Relaxed structures from a DFT study of B on O's site in HfZrO4 (P21)

They can include metastable forms and reference structures, such as a clean host or a free molecule. Learned potentials proposed many of the starting structures, and made any amorphous part.

A periodic cell (BHf32O127Zr32, charge +3), relaxed in r2SCAN:
192
Lattice="10.1016 -10.1551 -0.0009 -10.1016 -10.1551 0.0009 -10.097 0 -10.5312" pbc="T T T"
Hf -13.984 -15.231 -10.362
Hf -8.926 -15.222 -10.356
Hf -19.239 -10.286 -10.399
Hf -13.914 -10.235 -10.384
Hf -8.935 -5.079 -10.363
Hf -8.941 -10.149 -10.349
Hf -3.885 -10.15 -10.349
Hf -13.958 -5.03 -10.334
O -7.875 -17.029 -9.791
O -12.949 -11.951 -9.839
O -7.916 -11.953 -9.827
O -2.878 -11.972 -9.822
O -12.966 -6.883 -9.82
O -7.902 -6.868 -9.822
O -2.839 -6.869 -9.824
O -7.944 -1.81 -9.819
B -17.108 -9.361 -9.572
O -10.302 -13.958 -9.326
O -5.252 -13.955 -9.312
O -15.815 -8.903 -9.268
O -10.341 -8.884 -9.313
O -5.245 -8.876 -9.318
O -0.067 -8.887 -9.286
O -10.302 -3.803 -9.318
O -5.253 -3.8 -9.329
O -5.208 -16.502 -9.154
O -10.288 -16.489 -9.121
O -15.326 -11.406 -9.094
O -10.303 -11.416 -9.119
O -5.24 -11.411 -9.108
O -0.223 -11.425 -9.122
O -10.294 -6.341 -9.124
O -5.228 -6.34 -9.126
O -13.004 -14.516 -8.612
O -7.957 -14.524 -8.601
O -2.882 -14.515 -8.601
O -13.155 -9.431 -8.615
O -7.96 -9.444 -8.6
O -2.868 -9.431 -8.607
O -7.948 -4.366 -8.601
Zr -13.972 -12.719 -8.05
Zr -8.929 -12.671 -8.059
Zr -8.928 -7.608 -8.054
Zr -3.869 -7.602 -8.057
Zr -8.959 -17.666 -8.019
Zr -3.883 -12.674 -8.04
Zr -13.923 -7.56 -8.008
Zr -8.931 -2.558 -8.049
Zr -11.301 -15.197 -7.727
Zr -6.25 -15.21 -7.73
Zr -11.312 -10.135 -7.722
Zr -6.245 -10.138 -7.719
Zr -1.206 -10.143 -7.689
Zr -11.269 -5.053 -7.722
Zr -6.241 -5.082 -7.729
Zr -16.254 -10.254 -7.504
O -7.207 -17.064 -7.186
O -12.281 -11.967 -7.189
O -7.223 -11.978 -7.176
O -2.167 -11.97 -7.17
O -12.267 -6.897 -7.175
O -7.216 -6.915 -7.174
O -2.149 -6.899 -7.178
O -7.224 -1.847 -7.144
O -4.877 -13.961 -6.665
O -9.929 -13.944 -6.663
O -9.938 -8.879 -6.662
O -4.867 -8.883 -6.656
O 0.206 -8.871 -6.679
O -9.92 -3.805 -6.651
O -4.887 -3.811 -6.661
O -14.942 -8.883 -6.612
O -9.896 -16.479 -6.477
O -4.862 -16.491 -6.468
O -9.929 -11.392 -6.46
O 0.19 -11.419 -6.462
O -9.921 -6.341 -6.454
O -4.854 -6.346 -6.464
O -4.866 -11.419 -6.445
O -4.851 -1.299 -6.399
O -7.255 -14.487 -5.973
O -2.204 -14.485 -5.964
O -12.311 -9.401 -5.97
O 2.789 -9.389 -6.043
O -2.215 -4.318 -5.972
O -7.258 -9.41 -5.933
O -2.192 -9.405 -5.942
O -7.26 -4.358 -5.947
Hf -6.222 -17.745 -5.418
Hf -11.28 -12.681 -5.429
Hf -6.233 -12.697 -5.438
Hf -1.183 -12.696 -5.421
Hf -11.269 -7.613 -5.411
Hf -6.23 -7.608 -5.427
Hf -1.172 -7.6 -5.428
Hf -6.258 -2.589 -5.382
Hf -8.925 -15.216 -5.087
Hf -3.877 -15.221 -5.091
Hf -8.928 -10.158 -5.081
Hf -3.876 -10.153 -5.094
Hf 1.14 -10.155 -5.073
Hf -8.945 -5.081 -5.08
Hf -3.875 -5.082 -5.096
Hf -13.961 -10.139 -5.041
O -2.856 -17.03 -4.559
O -2.858 -11.953 -4.555
O 2.191 -11.939 -4.551
O -2.847 -6.875 -4.555
O 2.201 -6.863 -4.564
O -7.894 -11.939 -4.544
O -7.914 -6.882 -4.539
O -2.835 -1.769 -4.543
O -5.246 -13.95 -4.063
O -10.287 -8.881 -4.051
O -5.244 -8.881 -4.054
O -0.213 -8.878 -4.06
O 4.83 -8.878 -4.05
O -5.241 -3.81 -4.055
O -0.199 -3.799 -4.071
O -0.205 -13.96 -4.049
O -5.241 -16.489 -3.869
O -0.194 -16.501 -3.851
O -0.194 -11.415 -3.859
O -5.241 -6.344 -3.865
O -0.177 -6.342 -3.874
O -10.278 -11.423 -3.848
O -5.236 -11.414 -3.841
O 4.863 -11.424 -3.84
O -7.938 -14.503 -3.351
O 2.156 -9.443 -3.362
O -2.902 -19.582 -3.325
O -2.9 -14.533 -3.333
O 2.16 -14.502 -3.347
O -2.924 -9.456 -3.312
O -2.897 -4.369 -3.343
O -7.928 -9.441 -3.249
Zr -3.884 -17.743 -2.786
Zr -8.923 -12.701 -2.797
Zr -3.853 -12.703 -2.793
Zr 1.173 -12.677 -2.788
Zr -8.939 -7.603 -2.796
Zr -3.855 -7.602 -2.808
Zr 1.187 -7.608 -2.79
Zr -3.877 -2.522 -2.784
Zr -6.239 -15.222 -2.466
Zr -1.19 -15.228 -2.451
Zr -11.316 -10.161 -2.478
Zr -6.19 -10.17 -2.513
Zr -1.185 -10.142 -2.462
Zr -1.183 -5.081 -2.487
Zr -6.222 -5.009 -2.503
Zr 3.861 -10.143 -2.448
O -2.152 -17.081 -1.902
O -2.172 -11.973 -1.904
O 2.887 -11.999 -1.911
O -7.267 -11.89 -1.866
O -7.207 -6.881 -1.915
O -2.148 -6.931 -1.926
O 2.891 -6.9 -1.918
O -2.194 -1.827 -1.908
O 0.188 -13.97 -1.387
O -4.891 -13.946 -1.397
O -9.914 -8.929 -1.392
O 0.172 -8.883 -1.394
O 5.239 -8.874 -1.389
O -4.876 -3.765 -1.389
O 0.166 -3.823 -1.409
O -4.96 -8.825 -1.319
O -4.787 -6.25 -1.259
O -4.859 -16.487 -1.202
O 0.203 -16.522 -1.185
O -4.889 -11.411 -1.194
O 0.19 -11.42 -1.2
O 5.227 -11.4 -1.178
O 0.195 -6.346 -1.199
O 0.114 -1.325 -1.215
O -2.212 -14.483 -0.702
O 2.877 -14.537 -0.685
O -2.212 -9.421 -0.688
O 2.834 -9.407 -0.696
O 7.933 -9.438 -0.664
O -2.202 -4.358 -0.705
O 2.826 -4.309 -0.71
O -7.303 -9.365 -0.392
Hf -6.162 -7.353 -0.258
Hf -1.183 -17.779 -0.16
Hf -6.251 -12.708 -0.155
Hf -1.153 -12.697 -0.171
Hf 3.87 -12.682 -0.153
Hf -1.172 -7.602 -0.167
Hf 3.87 -7.614 -0.161
Hf -1.244 -2.595 -0.168

A periodic cell (BHf16O63Zr16, charge +3), relaxed in r2SCAN:
96
Lattice="-0.0046 0 10.5321 10.0993 0 5.2652 -0.0023 10.1551 5.266" pbc="T T T"
O 0.034 1.295 1.247
Zr 1.122 2.679 2.536
Zr 4.042 0.235 3.009
O 2.947 3.144 3.313
O 0.211 1.282 3.869
O 0.177 6.376 3.867
O 5.4 1.406 4.028
O 0.208 3.843 4.063
O 2.839 0.785 4.525
O 2.841 5.78 4.525
O 7.993 0.7 4.635
Hf 3.903 2.623 5.17
Hf 1.146 0.018 5.458
Hf 6.273 0.051 5.504
Hf 1.161 5.11 5.455
O 2.225 8.287 5.931
O 2.199 3.324 5.979
O 7.257 3.298 5.989
O 4.854 6.369 6.425
O 4.846 1.299 6.526
O 4.866 3.837 6.689
B 2.992 8.971 6.912
O 2.155 0.728 7.174
O 7.262 0.767 7.204
O 2.11 5.812 7.193
O 7.192 5.841 7.2
Zr 1.169 2.57 7.743
Zr 6.213 7.624 7.724
Zr 6.238 2.59 7.768
Zr 0.985 7.525 7.81
Zr 3.868 0.034 8.066
Zr 8.946 0.011 8.082
Zr 3.828 5.111 8.057
Zr 8.892 5.134 8.072
O 2.856 8.419 8.298
O 2.866 3.294 8.642
O 7.947 3.287 8.639
O 7.918 8.326 8.591
O 0.191 1.278 9.13
O 5.187 6.397 9.107
O 5.229 1.304 9.173
O 0.082 6.326 9.159
O 5.229 3.852 9.329
O 5.203 8.97 9.299
O 0.182 3.809 9.352
O 0.171 8.88 9.353
O 2.775 5.926 9.79
O 7.886 5.852 9.832
O 2.842 0.766 9.865
O 7.891 0.76 9.852
Hf 8.904 7.639 10.338
Hf 3.862 2.575 10.374
Hf 8.924 2.567 10.381
Hf 3.891 7.626 10.379
Hf 6.207 0.076 10.68
Hf 1.15 5.087 10.702
Hf 6.215 5.103 10.682
O 2.194 8.38 11.156
O 7.244 8.378 11.232
O 2.191 3.285 11.287
O 7.26 3.305 11.256
O 9.877 1.289 11.747
O 4.829 6.384 11.688
O 9.855 6.373 11.748
O 4.83 1.332 11.814
O 4.872 3.846 11.91
O 9.907 3.829 11.932
O 4.87 8.918 11.922
O 9.94 8.906 11.928
O 2.126 5.782 12.444
O 7.136 0.701 12.492
O 7.169 5.78 12.455
Zr 6.242 2.618 12.999
Zr 1.156 7.626 12.969
Zr 6.248 7.649 12.978
Zr 8.886 0.032 13.329
Zr 8.845 5.049 13.337
Zr 3.839 5.055 13.28
O 2.871 8.339 13.845
O 7.947 3.229 13.924
O 7.951 8.347 13.874
O 5.209 6.353 14.316
O 5.213 3.874 14.6
O 0.191 8.894 14.579
O 5.265 8.911 14.564
O 7.84 5.86 15.096
Hf 3.947 7.521 15.451
Hf 8.946 2.533 15.663
Hf 8.841 7.64 15.662
Hf 1.148 10.152 15.878
Hf 6.223 5.071 15.975
O 7.108 8.399 16.498
O 9.882 6.373 16.988
O 4.5 8.897 17.15
O 9.88 3.841 17.215
O 9.884 8.906 17.194

A periodic cell (BHf16O63Zr16, charge +3), relaxed in r2SCAN:
96
Lattice="-0.0046 0 10.5321 10.0993 0 5.2652 -0.0023 10.1551 5.266" pbc="T T T"
Zr 1.157 2.828 2.329
B 1.888 0.807 3.414
O 2.882 3.232 3.36
O 0.592 1.178 3.802
O 5.182 1.285 3.867
O 0.149 6.317 3.866
O 0.18 3.784 4.013
O 2.748 0.573 4.48
O 2.814 5.871 4.527
O 7.898 0.741 4.57
Hf 3.927 2.618 5.123
Hf 6.216 0.016 5.443
Hf 1.172 5.073 5.415
O 2.197 3.266 5.941
O 7.222 3.265 5.925
O 2.289 8.524 6.033
O 4.854 6.348 6.447
O 4.827 1.28 6.451
O 10.074 1.32 6.474
O 4.851 3.825 6.62
O 2.164 5.81 7.138
O 7.201 5.779 7.144
O 2.172 0.703 7.193
O 7.23 0.727 7.172
Zr 1.181 2.556 7.718
Zr 6.236 2.573 7.703
Zr 1.209 7.623 7.724
Zr 6.274 7.584 7.714
Zr 3.864 5.105 8.043
Zr 8.88 5.102 8.05
Zr 4.05 10.061 7.978
Zr 3.884 0.011 8.089
O 7.956 3.23 8.591
O 2.9 3.251 8.584
O 2.932 8.306 8.579
O 7.934 8.312 8.611
O 0.158 1.252 9.091
O 5.264 1.28 9.128
O 0.176 6.354 9.089
O 5.23 6.368 9.127
O 0.197 3.806 9.282
O 5.257 3.829 9.29
O 5.262 8.913 9.298
O 0.184 8.892 9.368
O 8.035 0.76 9.807
O 2.841 5.843 9.801
O 7.866 5.815 9.806
O 2.829 0.772 9.901
Hf 3.894 2.56 10.328
Hf 3.876 7.622 10.345
Hf 8.87 2.599 10.399
Hf 8.884 7.588 10.373
Hf 1.137 5.136 10.609
Hf 6.284 0.01 10.653
Hf 6.18 5.105 10.683
Hf 1.075 10.016 10.926
O 2.196 3.308 11.183
O 7.232 3.298 11.223
O 7.235 8.381 11.227
O 2.196 8.287 11.276
O 4.82 1.246 11.715
O 9.863 1.269 11.724
O 4.814 6.356 11.732
O 9.913 6.358 11.712
O 4.851 3.806 11.908
O 9.91 3.816 11.896
O 4.85 8.906 11.923
O 9.947 8.904 11.931
O 7.17 0.726 12.436
O 7.197 5.809 12.416
O 2.089 5.671 12.458
Zr 6.204 2.559 12.999
Zr 6.208 7.626 12.985
Zr 1.199 7.536 13.053
Zr 8.852 0.004 13.336
Zr 3.859 5.089 13.315
Zr 8.899 5.092 13.289
Zr 8.892 10.116 13.285
O 7.933 8.359 13.841
O 7.925 3.25 13.854
O 2.866 8.359 13.906
O 5.216 6.359 14.382
O 5.234 3.833 14.568
O 0.169 8.853 14.62
O 5.247 8.898 14.588
O 7.889 5.838 15.055
Hf 8.915 2.547 15.589
Hf 3.881 7.626 15.62
Hf 8.915 7.595 15.608
Hf 6.22 5.095 15.926
Hf 1.11 10.117 15.859
O 7.302 8.398 16.483
O 9.903 6.375 16.972
O 9.816 3.89 17.083
O 4.961 8.861 17.148
O 9.92 8.852 17.295

A periodic cell (BHf16O63Zr16, charge +2, atomic moments summing to 0.7 μB), relaxed in r2SCAN:
96
Lattice="-0.0046 0 10.5321 10.0993 0 5.2652 -0.0023 10.1551 5.266" pbc="T T T"
Zr 1.22 2.601 2.456
O 2.91 3.279 3.353
O 0.211 1.273 3.843
O 5.274 1.28 3.911
O 0.171 6.344 3.856
O 0.209 3.818 4.051
O 2.798 0.777 4.54
O 2.836 5.841 4.545
O 7.938 0.727 4.585
Hf 3.886 2.563 5.105
Hf 1.165 5.091 5.425
Hf 1.153 0.003 5.466
Hf 6.253 0.005 5.459
O 2.199 3.289 5.973
O 7.272 3.279 5.963
O 2.126 8.301 5.95
O 4.856 1.266 6.472
O 10.038 1.259 6.481
O 4.846 6.337 6.45
O 4.871 3.804 6.652
O 7.226 0.726 7.195
O 2.143 5.79 7.184
O 7.208 5.793 7.174
O 2.167 0.726 7.252
Zr 1.165 2.562 7.721
Zr 6.243 2.558 7.724
Zr 1.162 7.606 7.734
Zr 6.222 7.603 7.73
Zr 3.871 5.121 8.014
Zr 8.921 5.081 8.042
Zr 8.917 0.02 8.104
Zr 3.908 10.072 8.25
O 7.956 3.238 8.601
O 2.894 3.26 8.603
O 2.86 8.301 8.647
O 7.891 8.347 8.609
O 0.183 1.235 9.112
O 0.182 6.348 9.134
O 5.213 6.367 9.119
O 5.153 1.32 9.174
O 0.196 3.802 9.327
O 5.298 3.88 9.278
O 0.195 8.899 9.347
O 5.243 8.861 9.396
O 7.884 0.747 9.843
O 2.867 5.785 9.828
O 7.894 5.812 9.809
O 2.811 0.809 10.172
Hf 8.926 2.558 10.349
Hf 3.906 2.768 10.301
Hf 3.858 7.568 10.398
Hf 8.865 7.573 10.354
Hf 1.161 5.103 10.696
Hf 6.244 5.101 10.707
O 7.24 3.274 11.239
O 2.218 3.386 11.246
O 7.235 8.343 11.247
O 2.214 8.39 11.261
B 3.114 0.824 11.574
O 4.547 1.22 11.746
O 9.88 1.275 11.732
O 4.867 6.348 11.743
O 9.884 6.353 11.735
O 4.882 3.813 11.912
O 9.902 3.814 11.919
O 9.887 8.895 11.937
O 4.872 8.891 11.98
O 2.173 5.85 12.436
O 7.081 0.733 12.458
O 7.214 5.782 12.455
Zr 6.254 2.589 13.048
Zr 1.175 7.629 13.002
Zr 6.249 7.614 13.027
Zr 8.849 0.01 13.3
Zr 3.856 5.103 13.333
Zr 8.927 5.093 13.328
Zr 3.903 10.15 13.294
O 7.945 3.239 13.891
O 7.942 8.348 13.888
O 2.822 8.438 13.941
O 5.212 6.367 14.399
O 5.25 3.829 14.586
O 0.093 8.857 14.566
O 5.219 8.906 14.606
O 7.89 5.838 15.08
Hf 8.954 2.53 15.642
Hf 3.853 7.62 15.642
Hf 8.926 7.621 15.633
Hf 0.995 10.022 15.908
Hf 6.233 5.081 15.961
Hf 6.219 10.119 15.967
O 7.26 8.395 16.493
O 9.894 6.356 16.999
O 9.923 3.807 17.191
O 4.873 8.86 17.216
O 9.91 8.895 17.209

A periodic cell (BHf16O63Zr16, charge +3), relaxed in HSE06:
96
Lattice="-0.0046 0 10.5321 10.0993 0 5.2652 -0.0023 10.1551 5.266" pbc="T T T"
Zr 1.17 2.545 2.601
O 2.869 3.325 3.379
O 0.166 6.329 3.829
O 0.177 1.255 3.88
O 5.248 1.285 3.888
O 0.188 3.804 4.081
O 2.78 0.791 4.473
O 2.834 5.865 4.533
O 7.941 0.736 4.574
Hf 3.884 2.567 5.101
Hf 6.243 0.003 5.448
Hf 1.172 5.089 5.435
O 2.201 3.29 6.011
O 7.314 3.318 5.971
O 2.139 8.353 5.987
O 4.862 1.28 6.484
O 9.991 1.251 6.529
O 4.855 6.365 6.461
O 4.882 3.822 6.628
O 2.186 0.728 7.233
O 7.226 0.732 7.186
O 2.166 5.821 7.187
O 7.225 5.811 7.176
Zr 1.178 2.55 7.725
Zr 6.289 2.573 7.662
Zr 1.165 7.628 7.72
Zr 6.222 7.609 7.738
Zr 3.877 5.133 7.996
Zr 8.923 5.061 8.037
Zr 8.896 0.006 8.092
Zr 3.912 10.09 8.199
O 8 3.212 8.567
O 2.907 3.276 8.647
O 2.848 8.329 8.634
O 7.868 8.375 8.609
O 0.18 1.243 9.116
O 0.183 6.359 9.13
O 5.195 6.39 9.114
O 5.212 1.333 9.165
O 5.389 3.919 9.188
O 0.232 3.801 9.342
O 0.175 8.897 9.323
O 5.204 8.891 9.375
O 2.882 5.731 9.841
O 7.909 5.803 9.784
O 7.897 0.719 9.853
O 2.855 0.698 10.113
Hf 4.088 2.739 10.185
Hf 8.864 7.575 10.348
Hf 8.898 2.546 10.382
Hf 3.845 7.58 10.39
Hf 1.096 5.196 10.643
Hf 6.245 5.143 10.708
Hf 1.147 10.141 10.735
O 7.199 3.274 11.233
O 2.168 8.341 11.248
O 7.205 8.329 11.237
O 2.4 2.601 11.406
B 2.927 1.219 11.539
O 9.898 6.349 11.738
O 4.45 1.271 11.807
O 9.888 1.274 11.763
O 4.864 6.375 11.761
O -0.004 3.819 11.929
O 4.861 3.845 11.867
O 9.874 8.886 11.936
O 9.91 3.808 11.954
O 4.851 8.911 11.979
O 2.163 5.76 12.4
O 7.23 5.804 12.449
O 7.071 0.759 12.459
Zr 6.249 2.611 13.043
Zr 1.166 7.608 13.003
Zr 6.224 7.63 13.014
Zr 8.847 0.01 13.31
Zr 3.854 5.118 13.344
Zr 8.913 5.09 13.317
Zr 3.884 10.146 13.313
O 7.941 3.252 13.881
O 2.824 8.4 13.897
O 7.908 8.358 13.879
O 5.217 6.38 14.396
O 5.246 3.837 14.556
O 0.103 8.853 14.553
O 5.203 8.919 14.595
O 7.914 5.836 15.067
Hf 8.975 2.518 15.641
Hf 3.839 7.643 15.638
Hf 8.897 7.648 15.621
Hf 6.235 5.111 15.949
Hf 1.008 10.042 15.912
Hf 6.223 10.116 15.971
O 7.225 8.389 16.501
O 9.879 6.369 16.992
O 4.864 8.898 17.236
O 9.899 8.896 17.219

A periodic cell (BHf16O63Zr16, charge +2, net moment 1 μB), relaxed in HSE06:
96
Lattice="-0.0046 0 10.5321 10.0993 0 5.2652 -0.0023 10.1551 5.266" pbc="T T T"
Zr 1.177 2.828 2.398
B 1.819 0.714 3.229
O 2.878 3.323 3.379
O 0.504 1.132 3.708
O 5.153 1.27 3.842
O 0.158 6.332 3.857
O 0.159 3.795 4.042
O 2.706 0.662 4.387
O 2.835 5.875 4.537
O 7.9 0.74 4.551
Hf 3.903 2.599 5.102
Hf 6.217 0.007 5.429
Hf 1.183 5.086 5.435
O 7.215 3.261 5.947
O 2.188 3.272 5.958
O 2.275 8.5 6.039
O 4.834 1.27 6.448
O 10.05 1.319 6.456
O 4.868 6.346 6.468
O 4.854 3.818 6.645
O 2.196 0.714 7.17
O 7.243 0.735 7.171
O 2.18 5.818 7.162
O 7.221 5.801 7.159
Zr 1.184 2.551 7.717
Zr 6.233 2.56 7.706
Zr 6.261 7.595 7.723
Zr 1.21 7.661 7.737
Zr 3.964 10.031 7.968
Zr 3.883 0 8.083
Zr 3.861 5.101 8.056
Zr 8.887 5.102 8.053
O 7.935 3.247 8.594
O 2.885 3.251 8.585
O 2.976 8.2 8.584
O 7.927 8.328 8.608
O 0.154 1.255 9.07
O 5.247 1.274 9.109
O 0.19 6.348 9.093
O 5.251 6.353 9.126
O 0.196 3.802 9.283
O 5.25 3.816 9.295
O 5.246 8.906 9.293
O 0.173 8.858 9.359
O 8.025 0.762 9.793
O 2.88 5.788 9.83
O 7.894 5.8 9.812
O 2.835 0.76 9.896
Hf 3.882 2.557 10.343
Hf 8.861 2.597 10.4
Hf 3.888 7.596 10.357
Hf 8.893 7.593 10.374
Hf 1.148 5.122 10.635
Hf 6.278 0.007 10.662
Hf 6.199 5.091 10.693
Hf 1.106 10.04 10.862
O 2.189 3.296 11.217
O 7.223 3.286 11.239
O 7.221 8.365 11.227
O 2.194 8.3 11.264
O 4.831 1.236 11.72
O 9.897 1.275 11.701
O 9.929 6.366 11.735
O 4.847 6.348 11.753
O 4.863 3.802 11.938
O 9.914 3.82 11.924
O 4.86 8.902 11.94
O 9.913 8.896 11.918
O 7.206 0.742 12.43
O 7.226 5.82 12.429
O 2.122 5.721 12.466
Zr 6.201 2.535 13.01
Zr 1.194 7.559 13.039
Zr 6.226 7.625 12.987
Zr 3.87 5.101 13.328
Zr 8.913 5.09 13.305
Zr 8.902 10.123 13.282
O 7.921 8.364 13.848
O 7.909 3.265 13.858
O 2.861 8.364 13.895
O 5.229 6.361 14.384
O 5.235 3.823 14.575
O 0.173 8.869 14.61
O 5.244 8.898 14.577
O 7.908 5.822 15.062
Hf 8.916 2.549 15.598
Hf 3.883 7.626 15.623
Hf 8.911 7.59 15.615
Hf 6.227 5.085 15.944
Hf 1.114 10.127 15.891
O 7.289 8.391 16.5
O 9.915 6.38 16.995
O 9.825 3.885 17.111
O 4.953 8.858 17.158
O 9.934 8.874 17.282
Zr 8.865 10.154 18.596

A periodic cell (BHf16O63Zr16, charge +1), relaxed in HSE06:
96
Lattice="-0.0046 0 10.5321 10.0993 0 5.2652 -0.0023 10.1551 5.266" pbc="T T T"
Zr 1.198 2.801 2.431
B 1.761 0.63 3.118
O 2.875 3.365 3.391
O 0.461 1.111 3.676
O 5.137 1.266 3.828
O 0.17 6.342 3.858
O 0.151 3.797 4.065
O 2.697 0.709 4.37
O 7.89 0.745 4.541
O 2.844 5.887 4.55
Hf 3.892 2.577 5.083
Hf 6.202 0.009 5.405
Hf 1.189 5.099 5.451
O 2.189 3.279 5.961
O 7.215 3.263 5.952
O 2.301 8.526 6.044
O 4.831 1.269 6.44
O 10.011 1.315 6.448
O 4.873 6.348 6.475
O 4.855 3.818 6.656
O 2.196 0.711 7.156
O 7.23 0.729 7.165
O 2.183 5.822 7.171
O 7.23 5.81 7.166
Zr 1.191 2.548 7.712
Zr 6.226 2.555 7.71
Zr 6.247 7.613 7.734
Zr 1.216 7.734 7.763
Zr 3.839 9.994 7.942
Zr 3.877 0.005 8.075
Zr 3.854 5.108 8.064
Zr 8.895 5.101 8.06
O 2.883 3.247 8.586
O 7.927 3.252 8.592
O 3.037 8.093 8.57
O 7.939 8.329 8.606
O 0.154 1.262 9.068
O 5.236 1.272 9.096
O 5.274 6.34 9.138
O 0.206 6.354 9.107
O 0.198 3.806 9.289
O 5.248 3.806 9.311
O 5.244 8.9 9.29
O 0.126 8.839 9.377
O 8.004 0.772 9.784
O 7.91 5.792 9.824
O 2.83 0.761 9.885
O 2.902 5.754 9.856
Hf 3.877 2.553 10.359
Hf 8.856 2.597 10.398
Hf 3.908 7.585 10.366
Hf 8.903 7.599 10.377
Hf 1.153 5.118 10.648
Hf 6.268 0.012 10.668
Hf 6.213 5.081 10.698
Hf 1.128 10.057 10.8
O 2.189 3.299 11.226
O 7.225 3.285 11.243
O 2.196 8.305 11.232
O 7.212 8.358 11.217
O 4.852 1.236 11.696
O 9.914 1.279 11.675
O 9.937 6.378 11.748
O 4.862 6.342 11.761
O 9.917 3.824 11.937
O 4.858 8.902 11.936
O 9.879 8.892 11.896
O 4.864 3.801 11.955
O 7.228 0.743 12.424
O 7.237 5.823 12.436
O 2.139 5.753 12.465
Zr 6.194 2.513 13.019
Zr 1.195 7.581 13.031
Zr 6.233 7.631 12.984
Zr 3.876 5.113 13.337
Zr 8.929 5.099 13.31
Zr 8.898 10.128 13.275
O 7.906 3.268 13.858
O 2.872 8.36 13.887
O 7.912 8.355 13.854
O 5.24 6.364 14.393
O 5.236 3.821 14.586
O 0.19 8.881 14.617
O 5.247 8.902 14.572
O 7.915 5.809 15.072
Hf 8.913 2.555 15.596
Hf 3.897 7.634 15.627
Hf 8.9 7.58 15.634
Hf 1.116 10.147 15.926
Hf 6.226 5.082 15.958
O 7.286 8.394 16.51
O 9.917 6.379 17.01
O 9.832 3.879 17.12
O 4.95 8.857 17.149
O 9.948 8.886 17.277
Zr 8.881 10.154 18.59

A periodic cell (BHf16O63Zr16, net moment 1 μB), relaxed in HSE06:
96
Lattice="-0.0046 0 10.5321 10.0993 0 5.2652 -0.0023 10.1551 5.266" pbc="T T T"
Zr 1.212 2.751 2.412
B 1.539 0.404 2.595
O 2.896 3.284 3.368
O 0.607 1.047 3.57
O 5.243 1.288 3.87
O 0.162 6.322 3.858
O 0.164 3.751 4.078
O 7.894 0.733 4.54
O 2.847 5.832 4.562
O 2.981 0.67 4.683
Hf 3.891 2.541 5.119
Hf 6.217 0.012 5.439
Hf 1.175 5.086 5.466
O 2.17 8.36 5.947
O 2.198 3.279 5.979
O 7.225 3.274 5.971
O 9.893 1.323 6.433
O 4.876 1.294 6.515
O 4.862 6.362 6.483
O 4.87 3.827 6.685
O 2.167 0.685 7.237
O 7.231 0.707 7.184
O 2.173 5.808 7.189
O 7.223 5.824 7.181
Zr 1.183 2.539 7.713
Zr 6.225 2.546 7.732
Zr 6.201 7.636 7.732
Zr 1.182 7.771 7.729
Zr 3.87 0.003 8.098
Zr 3.839 5.093 8.071
Zr 8.889 5.087 8.058
Zr 3.834 10.113 8.096
O 2.886 3.223 8.596
O 7.934 3.246 8.598
O 2.982 8.184 8.601
O 7.912 8.339 8.595
O 0.134 1.276 9.057
O 5.238 1.272 9.149
O 0.197 6.379 9.12
O 5.249 6.351 9.138
O 0.195 3.823 9.3
O 5.239 3.808 9.332
O 5.241 8.904 9.315
O 0.122 8.862 9.372
O 8.007 0.771 9.786
O 7.895 5.764 9.827
O 2.834 0.721 9.927
O 2.894 5.764 9.859
Hf 8.88 7.588 10.349
Hf 3.87 2.541 10.378
Hf 8.839 2.594 10.412
Hf 3.895 7.601 10.372
Hf 6.246 0.025 10.697
Hf 1.146 5.133 10.661
Hf 6.189 5.096 10.712
Hf 1.242 10.092 10.72
O 2.188 3.302 11.213
O 7.208 3.299 11.247
O 2.179 8.285 11.238
O 7.158 8.308 11.2
O 9.984 1.293 11.597
O 9.916 6.356 11.747
O 4.847 1.267 11.762
O 4.838 6.352 11.773
O 9.736 8.833 11.829
O 4.854 3.816 11.958
O 9.899 3.818 11.953
O 4.841 8.91 11.957
O 7.259 0.781 12.409
O 2.128 5.746 12.48
O 7.217 5.813 12.454
Zr 6.196 2.552 13.031
Zr 1.17 7.605 13.027
Zr 6.221 7.635 12.998
Zr 8.933 5.124 13.323
Zr 8.941 10.122 13.269
Zr 3.86 5.104 13.352
O 7.905 3.288 13.86
O 2.882 8.329 13.872
O 7.904 8.345 13.863
O 5.226 6.365 14.403
O 5.233 3.83 14.598
O 0.172 8.874 14.581
O 5.236 8.904 14.598
O 7.909 5.817 15.092
Hf 8.901 2.56 15.589
Hf 3.871 7.628 15.636
Hf 8.899 7.614 15.643
Hf 6.218 5.086 15.972
Hf 1.102 10.132 15.977
O 7.246 8.402 16.516
O 9.901 6.388 17.016
O 9.865 3.881 17.146
O 4.871 8.901 17.189
O 9.942 8.903 17.239
Zr 8.902 10.145 18.576
